Relaxed structures from a DFT study of the Ir vacancy at the intrinsic stacking fault on (111) in Ir (Fm-3m)

They can include metastable forms and reference structures, such as a clean host or a free molecule. Learned potentials proposed many of the starting structures, and made any amorphous part.

A guest at one site (Ir131), relaxed in r2SCAN:
131
Lattice="8.1569 -4.7094 0 0 9.4187 0 0 0 24.4309" pbc="T T T"
Ir 4.078 -2.355 -0.002
Ir 6.797 -2.355 -0.002
Ir 5.438 0 -0.002
Ir 4.078 2.355 -0.002
Ir 6.797 2.354 -0.002
Ir 0 4.709 -0.002
Ir 2.719 4.709 -0.002
Ir 5.438 4.71 -0.002
Ir 1.359 7.064 -0.002
Ir 5.438 -3.139 2.222
Ir 1.359 -0.785 2.22
Ir 4.081 -0.786 2.221
Ir 6.797 -0.785 2.222
Ir 0 1.57 2.22
Ir 2.719 1.57 2.22
Ir 5.438 1.57 2.222
Ir 1.359 3.928 2.221
Ir 4.079 3.924 2.222
Ir 6.795 3.923 2.221
Ir 0 6.279 2.222
Ir 2.719 6.279 2.222
Ir 2.72 -1.569 4.441
Ir 1.359 0.785 4.447
Ir 4.078 0.784 4.441
Ir 6.797 0.785 4.444
Ir 0.001 3.14 4.441
Ir 2.717 3.14 4.441
Ir 8.156 3.141 4.441
Ir 4.078 5.494 4.444
Ir 6.798 5.493 4.441
Ir 5.444 -1.573 4.457
Ir 5.432 3.136 4.457
Ir 1.359 5.501 4.457
Ir 6.797 -2.354 6.674
Ir 0.002 0.001 6.67
Ir 2.717 0.001 6.67
Ir 5.436 0.003 6.673
Ir 8.155 -0.003 6.673
Ir 1.359 2.352 6.67
Ir 4.079 2.355 6.674
Ir 6.801 2.355 6.673
Ir 2.721 4.706 6.673
Ir 5.44 4.713 6.673
Ir 1.359 7.063 6.674
Ir 4.075 7.064 6.673
Ir 5.444 -3.134 8.893
Ir 1.359 -0.759 8.913
Ir 4.056 -0.772 8.897
Ir 6.796 -0.792 8.893
Ir 0.022 1.557 8.913
Ir 2.697 1.557 8.913
Ir 5.432 1.575 8.893
Ir 1.359 3.898 8.897
Ir 4.08 3.917 8.893
Ir 6.82 3.938 8.897
Ir 0.007 6.281 8.893
Ir 2.712 6.281 8.893
Ir 6.839 -3.927 11.092
Ir 5.431 -1.566 11.093
Ir 2.7 -1.533 11.092
Ir 4.037 0.783 11.092
Ir 6.797 0.785 11.091
Ir 0.022 3.105 11.092
Ir 2.696 3.105 11.092
Ir 5.445 3.143 11.093
Ir 1.359 5.487 11.093
Ir 4.078 5.494 11.091
Ir 0.019 7.886 11.092
Ir 5.443 -3.136 13.322
Ir 1.359 -0.761 13.286
Ir 4.066 -0.777 13.309
Ir 6.797 -0.791 13.322
Ir 0.021 1.558 13.286
Ir 2.698 1.558 13.286
Ir 5.433 1.573 13.322
Ir 1.359 3.91 13.309
Ir 4.079 3.918 13.322
Ir 6.81 3.932 13.309
Ir 0.006 6.282 13.322
Ir 2.713 6.282 13.322
Ir 6.8 -3.924 15.532
Ir 2.717 -1.568 15.532
Ir 5.437 -1.57 15.533
Ir 1.359 0.785 15.505
Ir 4.076 0.786 15.532
Ir 6.797 0.785 15.533
Ir 0 3.137 15.532
Ir 2.719 3.137 15.532
Ir 5.438 3.14 15.533
Ir 1.359 5.494 15.533
Ir 4.078 5.494 15.533
Ir 0.002 7.851 15.532
Ir 4.077 -2.353 17.748
Ir 5.435 0.001 17.748
Ir 6.799 2.357 17.748
Ir 0.001 4.707 17.748
Ir 2.718 4.707 17.748
Ir 5.441 4.71 17.748
Ir 6.798 -2.355 17.756
Ir 0.003 0.002 17.752
Ir 2.716 0.002 17.752
Ir 1.359 2.351 17.752
Ir 4.077 2.354 17.756
Ir 1.359 7.065 17.756
Ir 5.437 -3.139 19.978
Ir 1.359 -0.785 19.983
Ir 4.078 -0.785 19.978
Ir 6.796 -0.784 19.978
Ir 0 1.57 19.983
Ir 2.719 1.57 19.983
Ir 5.439 1.57 19.978
Ir 1.359 3.924 19.978
Ir 4.079 3.925 19.978
Ir 6.798 3.925 19.978
Ir 0 6.278 19.978
Ir 2.719 6.278 19.978
Ir 6.797 -3.925 22.203
Ir 2.719 -1.57 22.203
Ir 5.436 -1.569 22.204
Ir 1.359 0.785 22.205
Ir 4.079 0.785 22.203
Ir 6.797 0.785 22.201
Ir 0 3.14 22.203
Ir 2.719 3.14 22.203
Ir 5.44 3.141 22.204
Ir 1.359 5.492 22.204
Ir 4.078 5.494 22.201
Ir -0.001 7.848 22.203
Ir 0.001 0 24.425
Ir 2.718 0 24.425
Ir 1.359 2.354 24.425

A guest at one site (Ir131), relaxed in r2SCAN:
131
Lattice="8.1569 -4.7094 0 0 9.4187 0 0 0 24.4309" pbc="T T T"
Ir 4.078 -2.355 0.001
Ir 6.797 -2.355 0.001
Ir -0.001 0 -0.001
Ir 2.719 0 0
Ir 5.439 0 -0.001
Ir 1.36 2.354 0
Ir 4.078 2.354 0
Ir 6.797 2.355 0.001
Ir 0 4.709 0.001
Ir 2.719 4.71 -0.001
Ir 5.438 4.709 0.001
Ir 1.36 7.064 0.001
Ir 5.438 -3.14 2.223
Ir 8.155 -3.141 2.219
Ir 4.08 -0.786 2.219
Ir 6.804 -0.789 2.234
Ir 2.719 1.57 2.226
Ir 5.439 1.568 2.219
Ir 1.36 3.926 2.219
Ir 4.078 3.926 2.219
Ir 6.791 3.921 2.234
Ir 0 6.279 2.223
Ir 2.719 6.287 2.234
Ir 1.358 8.633 2.219
Ir 6.802 -3.921 4.446
Ir 2.719 -1.565 4.448
Ir 5.433 -1.568 4.446
Ir 1.364 0.787 4.443
Ir 4.074 0.787 4.443
Ir 6.793 0.789 4.446
Ir 0.004 3.137 4.448
Ir 2.719 3.135 4.443
Ir 5.434 3.137 4.448
Ir 1.359 5.489 4.446
Ir 4.079 5.489 4.446
Ir 0.005 7.851 4.446
Ir 6.798 -2.349 6.67
Ir 0.014 0.008 6.682
Ir 2.719 0.018 6.688
Ir 5.423 0.008 6.682
Ir 8.152 -0.003 6.67
Ir 1.375 2.346 6.688
Ir 4.063 2.346 6.688
Ir 6.797 2.36 6.67
Ir 2.719 4.693 6.682
Ir 5.443 4.706 6.67
Ir 1.364 7.061 6.67
Ir 4.073 7.061 6.67
Ir 5.438 -3.14 8.876
Ir 6.797 -0.784 8.88
Ir 1.389 -0.735 8.879
Ir 4.049 -0.735 8.879
Ir 0.058 1.571 8.879
Ir 5.38 1.571 8.879
Ir 1.388 3.874 8.879
Ir 4.05 3.874 8.879
Ir 6.798 3.925 8.88
Ir 0 6.279 8.876
Ir 2.719 6.278 8.88
Ir 1.39 0.803 11.048
Ir 4.048 0.803 11.048
Ir 2.719 3.104 11.048
Ir 2.719 -1.558 11.065
Ir 5.443 -1.566 11.084
Ir 6.796 0.779 11.084
Ir 0.01 3.134 11.065
Ir 5.428 3.134 11.065
Ir 8.152 3.144 11.084
Ir 1.365 5.496 11.084
Ir 4.073 5.496 11.084
Ir 6.799 5.488 11.084
Ir 5.438 -3.14 13.328
Ir 1.359 -0.782 13.318
Ir 4.079 -0.782 13.318
Ir 6.795 -0.784 13.326
Ir 0.002 1.568 13.318
Ir 2.719 1.57 13.295
Ir 5.435 1.568 13.318
Ir 1.362 3.923 13.318
Ir 4.076 3.923 13.318
Ir 6.8 3.926 13.326
Ir 0 6.279 13.328
Ir 2.719 6.276 13.326
Ir 6.798 -3.924 15.539
Ir 2.719 -1.569 15.537
Ir 5.437 -1.57 15.539
Ir 1.36 0.785 15.536
Ir 4.078 0.785 15.536
Ir 6.797 0.786 15.539
Ir 0.001 3.139 15.537
Ir 2.719 3.139 15.536
Ir 5.437 3.139 15.537
Ir 1.359 5.493 15.539
Ir 4.079 5.493 15.539
Ir 0.001 7.849 15.539
Ir 4.077 -2.353 17.756
Ir 6.8 -2.354 17.756
Ir 0.001 0 17.756
Ir 2.719 0.002 17.757
Ir 5.437 0 17.756
Ir 1.361 2.354 17.757
Ir 4.077 2.354 17.757
Ir 6.795 2.355 17.756
Ir 0.001 4.707 17.756
Ir 2.719 4.708 17.756
Ir 5.437 4.707 17.756
Ir 1.361 7.066 17.756
Ir 5.438 -3.14 19.983
Ir 8.156 -3.139 19.983
Ir 4.079 -0.786 19.983
Ir 6.796 -0.784 19.986
Ir 2.719 1.57 19.987
Ir 5.439 1.57 19.983
Ir 1.358 3.925 19.983
Ir 4.08 3.925 19.983
Ir 6.799 3.925 19.986
Ir 0 6.279 19.983
Ir 2.719 6.278 19.986
Ir 1.359 8.632 19.983
Ir 6.797 -3.924 22.209
Ir 2.719 -1.57 22.208
Ir 5.438 -1.57 22.209
Ir 1.36 0.785 22.204
Ir 4.078 0.785 22.204
Ir 6.797 0.785 22.209
Ir 0 3.139 22.208
Ir 2.719 3.139 22.204
Ir 5.438 3.139 22.208
Ir 1.359 5.494 22.209
Ir 4.078 5.494 22.209
Ir 0 7.849 22.209

A guest at one site (Ir131), relaxed in r2SCAN:
131
Lattice="8.1569 -4.7094 0 0 9.4187 0 0 0 24.4309" pbc="T T T"
Ir 4.084 -2.358 0.013
Ir 6.798 -2.354 -0.002
Ir 0 0 0.004
Ir 2.719 -0.001 -0.002
Ir 5.438 0 0.001
Ir 1.359 2.356 -0.002
Ir 4.073 2.351 0.013
Ir 6.796 2.355 -0.002
Ir 0 4.716 0.013
Ir 2.719 4.709 0.001
Ir 5.437 4.708 -0.002
Ir 1.36 7.064 -0.002
Ir 5.442 -3.142 2.227
Ir 1.356 -0.783 2.221
Ir 4.075 -0.78 2.224
Ir 6.796 -0.79 2.224
Ir 0 1.566 2.221
Ir 2.715 1.567 2.227
Ir 5.444 1.571 2.224
Ir 1.361 3.919 2.224
Ir 4.082 3.929 2.224
Ir 6.801 3.926 2.221
Ir 0 6.284 2.227
Ir 2.713 6.28 2.224
Ir 5.433 -1.574 4.443
Ir 4.077 0.791 4.443
Ir 6.804 0.783 4.443
Ir 2.724 3.135 4.443
Ir 1.353 5.492 4.443
Ir 4.08 5.501 4.443
Ir 6.816 -3.935 4.464
Ir 2.704 -1.561 4.455
Ir 1.341 0.774 4.464
Ir 0 3.122 4.455
Ir 5.453 3.148 4.455
Ir 0 7.871 4.464
Ir 4.077 -2.354 6.659
Ir 6.821 -2.396 6.658
Ir 2.671 0.001 6.658
Ir 5.438 0 6.659
Ir 1.336 2.313 6.658
Ir 4.079 2.355 6.659
Ir 6.822 2.396 6.658
Ir 0 4.708 6.659
Ir 2.719 4.709 6.659
Ir 5.485 4.71 6.658
Ir 1.335 7.105 6.658
Ir 1.335 -0.771 8.843
Ir 0 1.541 8.843
Ir 6.822 3.939 8.843
Ir 5.453 -3.148 8.852
Ir 4.075 -0.791 8.865
Ir 6.804 -0.785 8.865
Ir 2.704 1.561 8.852
Ir 5.434 1.575 8.865
Ir 1.353 3.925 8.865
Ir 4.081 3.919 8.865
Ir 0 6.296 8.852
Ir 2.723 6.285 8.865
Ir 6.797 -3.924 11.086
Ir 2.71 -1.565 11.076
Ir 5.441 -1.571 11.077
Ir 1.36 0.785 11.086
Ir 4.076 0.783 11.077
Ir 6.797 0.788 11.077
Ir 0 3.129 11.076
Ir 2.716 3.138 11.077
Ir 5.447 3.145 11.076
Ir 1.36 5.498 11.077
Ir 4.081 5.492 11.077
Ir 0 7.849 11.086
Ir 5.435 -3.138 13.331
Ir 1.362 -0.786 13.329
Ir 4.075 -0.785 13.322
Ir 6.799 -0.788 13.322
Ir 0 1.573 13.329
Ir 2.722 1.571 13.331
Ir 5.44 1.573 13.322
Ir 1.357 3.921 13.322
Ir 4.082 3.924 13.322
Ir 6.795 3.923 13.329
Ir 0 6.276 13.331
Ir 2.717 6.282 13.322
Ir 6.798 -3.925 15.544
Ir 2.72 -1.57 15.545
Ir 5.439 -1.569 15.542
Ir 1.359 0.785 15.544
Ir 4.078 0.784 15.542
Ir 6.796 0.786 15.542
Ir 0 3.14 15.545
Ir 2.718 3.14 15.542
Ir 5.437 3.139 15.545
Ir 1.361 5.495 15.542
Ir 4.079 5.493 15.542
Ir 0 7.849 15.544
Ir 4.078 -2.354 17.763
Ir 6.797 -2.355 17.76
Ir 0 0 17.762
Ir 2.719 0 17.76
Ir 5.438 0 17.76
Ir 1.36 2.355 17.76
Ir 4.079 2.355 17.763
Ir 6.798 2.354 17.76
Ir 0 4.709 17.763
Ir 2.719 4.709 17.76
Ir 5.438 4.71 17.76
Ir 1.359 7.064 17.76
Ir 5.438 -3.14 19.99
Ir 1.359 -0.785 19.984
Ir 4.079 -0.785 19.989
Ir 6.797 -0.784 19.989
Ir 0 1.57 19.984
Ir 2.719 1.57 19.99
Ir 5.438 1.569 19.989
Ir 1.36 3.925 19.989
Ir 4.078 3.924 19.989
Ir 6.798 3.925 19.984
Ir 0 6.279 19.99
Ir 2.719 6.279 19.989
Ir 6.798 -3.925 22.21
Ir 2.719 -1.57 22.21
Ir 5.438 -1.57 22.212
Ir 1.359 0.784 22.21
Ir 4.079 0.785 22.212
Ir 6.797 0.785 22.212
Ir 0 3.14 22.21
Ir 2.719 3.14 22.212
Ir 5.437 3.139 22.21
Ir 1.36 5.494 22.212
Ir 4.078 5.494 22.212
Ir 0 7.85 22.21

A guest at one site (Ir131), relaxed in r2SCAN:
131
Lattice="8.1569 -4.7094 0 0 9.4187 0 0 0 24.4309" pbc="T T T"
Ir 6.798 -2.349 0.003
Ir 0.015 0.009 0.016
Ir 2.719 0.022 0.025
Ir 5.422 0.009 0.016
Ir 8.152 -0.004 0.003
Ir 1.378 2.344 0.025
Ir 4.059 2.344 0.025
Ir 6.796 2.361 0.003
Ir 2.719 4.692 0.016
Ir 5.443 4.705 0.003
Ir 1.365 7.062 0.003
Ir 4.073 7.062 0.003
Ir 5.438 -3.14 2.215
Ir 6.798 -0.785 2.215
Ir 1.384 -0.742 2.215
Ir 4.054 -0.742 2.215
Ir 0.05 1.57 2.215
Ir 5.388 1.57 2.215
Ir 1.384 3.881 2.215
Ir 4.054 3.881 2.215
Ir 6.797 3.924 2.215
Ir 0 6.279 2.215
Ir 2.719 6.279 2.215
Ir 2.719 -1.552 4.413
Ir 5.443 -1.566 4.427
Ir 1.378 0.796 4.405
Ir 4.059 0.796 4.405
Ir 6.797 0.779 4.427
Ir 0.016 3.13 4.413
Ir 2.719 3.118 4.405
Ir 5.422 3.13 4.413
Ir 8.152 3.143 4.427
Ir 1.365 5.497 4.427
Ir 4.073 5.497 4.427
Ir 6.798 5.488 4.427
Ir 6.802 -2.359 6.649
Ir 4.08 -2.349 6.649
Ir 0.005 0.003 6.647
Ir 5.433 0.003 6.647
Ir 6.793 2.35 6.649
Ir 0.006 4.708 6.649
Ir 2.719 4.704 6.647
Ir 5.432 4.708 6.649
Ir 1.357 7.07 6.649
Ir 2.719 0.003 6.651
Ir 1.362 2.353 6.651
Ir 4.076 2.353 6.651
Ir 5.438 -3.14 8.867
Ir 1.36 -0.786 8.87
Ir 4.078 -0.786 8.87
Ir 6.792 -0.782 8.855
Ir 0 1.571 8.87
Ir 2.719 1.57 8.862
Ir 5.438 1.571 8.87
Ir 1.358 3.924 8.87
Ir 4.08 3.924 8.87
Ir 6.803 3.928 8.855
Ir 0 6.279 8.867
Ir 2.719 6.273 8.855
Ir 6.797 -3.924 11.081
Ir 2.719 -1.57 11.082
Ir 5.438 -1.57 11.081
Ir 1.361 0.786 11.084
Ir 4.077 0.786 11.084
Ir 6.798 0.785 11.081
Ir 0 3.14 11.082
Ir 2.719 3.138 11.084
Ir 5.438 3.14 11.082
Ir 1.359 5.494 11.081
Ir 4.079 5.494 11.081
Ir 0 7.849 11.081
Ir 5.438 -3.14 13.329
Ir 1.359 -0.785 13.333
Ir 4.079 -0.785 13.333
Ir 6.797 -0.785 13.333
Ir -0.001 1.57 13.333
Ir 2.719 1.57 13.333
Ir 5.439 1.57 13.333
Ir 1.359 3.925 13.333
Ir 4.079 3.925 13.333
Ir 6.798 3.925 13.333
Ir 0 6.279 13.329
Ir 2.719 6.278 13.333
Ir 1.36 0.785 15.546
Ir 4.077 0.785 15.546
Ir 2.719 3.138 15.546
Ir 5.439 -1.57 15.551
Ir 8.156 -1.569 15.55
Ir 6.798 0.784 15.551
Ir 5.439 3.14 15.55
Ir 8.156 3.139 15.551
Ir 1.36 5.495 15.551
Ir 4.078 5.495 15.551
Ir 6.797 5.494 15.551
Ir 2.719 7.848 15.55
Ir 4.078 -2.354 17.768
Ir 6.798 -2.355 17.768
Ir 0 0 17.766
Ir 2.719 0 17.766
Ir 5.438 0 17.766
Ir 1.36 2.355 17.766
Ir 4.078 2.355 17.766
Ir 6.797 2.355 17.768
Ir 0 4.709 17.768
Ir 2.719 4.71 17.766
Ir 5.438 4.709 17.768
Ir 1.36 7.064 17.768
Ir 5.438 -3.14 19.992
Ir 1.358 -0.785 19.99
Ir 4.08 -0.785 19.99
Ir 6.803 -0.788 20.005
Ir -0.001 1.569 19.99
Ir 2.719 1.57 19.997
Ir 5.439 1.569 19.99
Ir 1.36 3.926 19.99
Ir 4.078 3.926 19.99
Ir 6.792 3.921 20.005
Ir 0 6.279 19.992
Ir 2.719 6.285 20.005
Ir 6.802 -3.92 22.216
Ir 2.719 -1.565 22.217
Ir 5.432 -1.568 22.216
Ir 1.363 0.787 22.214
Ir 4.075 0.787 22.214
Ir 6.793 0.789 22.216
Ir 0.004 3.137 22.217
Ir 2.719 3.136 22.214
Ir 5.434 3.137 22.217
Ir 1.358 5.488 22.216
Ir 4.08 5.488 22.216
Ir 0.006 7.851 22.216

A guest at one site (Ir131), relaxed in r2SCAN:
131
Lattice="8.1569 -4.7094 0 0 9.4187 0 0 0 24.4309" pbc="T T T"
Ir 5.453 -3.148 2.193
Ir 1.339 -0.773 2.185
Ir 4.077 -0.791 2.207
Ir 6.804 -0.783 2.207
Ir 0 1.546 2.185
Ir 2.704 1.561 2.193
Ir 5.433 1.574 2.207
Ir 1.353 3.926 2.207
Ir 4.08 3.918 2.207
Ir 6.818 3.936 2.185
Ir 0 6.297 2.193
Ir 2.724 6.284 2.207
Ir 6.8 -3.926 4.427
Ir 2.716 -1.568 4.423
Ir 5.444 -1.571 4.425
Ir 1.357 0.783 4.427
Ir 4.074 0.78 4.425
Ir 6.796 0.791 4.425
Ir 0 3.136 4.423
Ir 2.713 3.138 4.425
Ir 5.441 3.141 4.423
Ir 1.361 5.5 4.425
Ir 4.083 5.49 4.425
Ir 0 7.852 4.427
Ir 4.072 -2.351 6.64
Ir 0 0 6.648
Ir 4.085 2.358 6.64
Ir 0 4.702 6.64
Ir 6.796 -2.354 6.655
Ir 2.72 0.001 6.655
Ir 5.438 0 6.652
Ir 1.361 2.355 6.655
Ir 6.798 2.354 6.655
Ir 2.719 4.709 6.652
Ir 5.437 4.71 6.655
Ir 1.359 7.063 6.655
Ir 5.436 -3.139 8.868
Ir 1.359 -0.785 8.869
Ir 4.078 -0.785 8.867
Ir 6.798 -0.785 8.867
Ir 0 1.569 8.869
Ir 2.72 1.571 8.868
Ir 5.438 1.57 8.867
Ir 1.359 3.925 8.867
Ir 4.079 3.924 8.867
Ir 6.798 3.925 8.869
Ir 0 6.277 8.868
Ir 2.719 6.279 8.867
Ir 6.797 -3.924 11.089
Ir 2.718 -1.569 11.084
Ir 5.438 -1.569 11.084
Ir 1.36 0.785 11.089
Ir 4.079 0.784 11.084
Ir 6.797 0.785 11.084
Ir 0 3.139 11.084
Ir 2.719 3.14 11.084
Ir 5.439 3.14 11.084
Ir 1.36 5.494 11.084
Ir 4.078 5.494 11.084
Ir 0 7.849 11.089
Ir 5.439 -3.14 13.338
Ir 1.36 -0.785 13.332
Ir 4.079 -0.784 13.337
Ir 6.797 -0.785 13.337
Ir 0 1.57 13.332
Ir 2.718 1.569 13.338
Ir 5.438 1.569 13.337
Ir 1.36 3.925 13.337
Ir 4.078 3.925 13.337
Ir 6.797 3.924 13.332
Ir 0 6.28 13.338
Ir 2.719 6.279 13.337
Ir 6.798 -3.925 15.552
Ir 2.72 -1.571 15.553
Ir 5.438 -1.57 15.554
Ir 1.359 0.785 15.552
Ir 4.078 0.785 15.554
Ir 6.798 0.785 15.554
Ir 0 3.141 15.553
Ir 2.719 3.139 15.554
Ir 5.436 3.139 15.553
Ir 1.359 5.494 15.554
Ir 4.079 5.495 15.554
Ir 0 7.85 15.552
Ir 4.085 -2.358 17.781
Ir 6.798 -2.354 17.766
Ir 0 0 17.773
Ir 2.72 -0.001 17.766
Ir 5.438 0 17.769
Ir 1.359 2.356 17.766
Ir 4.072 2.351 17.781
Ir 6.796 2.354 17.766
Ir 0 4.717 17.781
Ir 2.719 4.709 17.769
Ir 5.437 4.709 17.766
Ir 1.361 7.064 17.766
Ir 5.441 -3.141 19.998
Ir 1.357 -0.783 19.994
Ir 4.074 -0.78 19.996
Ir 6.796 -0.791 19.996
Ir 0 1.567 19.994
Ir 2.716 1.568 19.998
Ir 5.444 1.571 19.996
Ir 1.361 3.918 19.996
Ir 4.083 3.929 19.996
Ir 6.8 3.926 19.994
Ir 0 6.283 19.998
Ir 2.713 6.281 19.996
Ir 6.818 -3.936 22.236
Ir 2.704 -1.561 22.228
Ir 5.433 -1.574 22.214
Ir 1.339 0.773 22.236
Ir 4.077 0.791 22.214
Ir 6.804 0.783 22.214
Ir 0 3.122 22.228
Ir 2.724 3.135 22.214
Ir 5.453 3.148 22.228
Ir 1.353 5.492 22.214
Ir 4.08 5.501 22.214
Ir 0 7.872 22.236
Ir 4.078 -2.355 24.426
Ir 6.822 -2.397 24.426
Ir 2.67 0 24.426
Ir 5.438 0 24.426
Ir 1.335 2.312 24.426
Ir 4.078 2.355 24.426
Ir 6.822 2.397 24.426
Ir 0 4.709 24.426
Ir 2.719 4.709 24.426
Ir 5.487 4.709 24.426
Ir 1.335 7.107 24.426
